Relaxed crystal structures

Ag2HgSiSe3S (Pmn21), relaxed in r2SCAN+rVV10:
{"group": "Pmn2_1", "cell": {"a": 7.956, "b": 7.198, "c": 6.809}, "sites": [["Ag", "4b", 0.2787, 0.3015, 0], ["Hg", "2a", 0, 0.8568, 0.9651], ["Si", "2a", 0, 0.1734, 0.4758], ["Se", "4b", 0.2279, 0.3436, 0.3747], ["Se", "2a", 0, 0.191, 0.8114], ["S", "2a", 0, 0.9026, 0.3553]]}
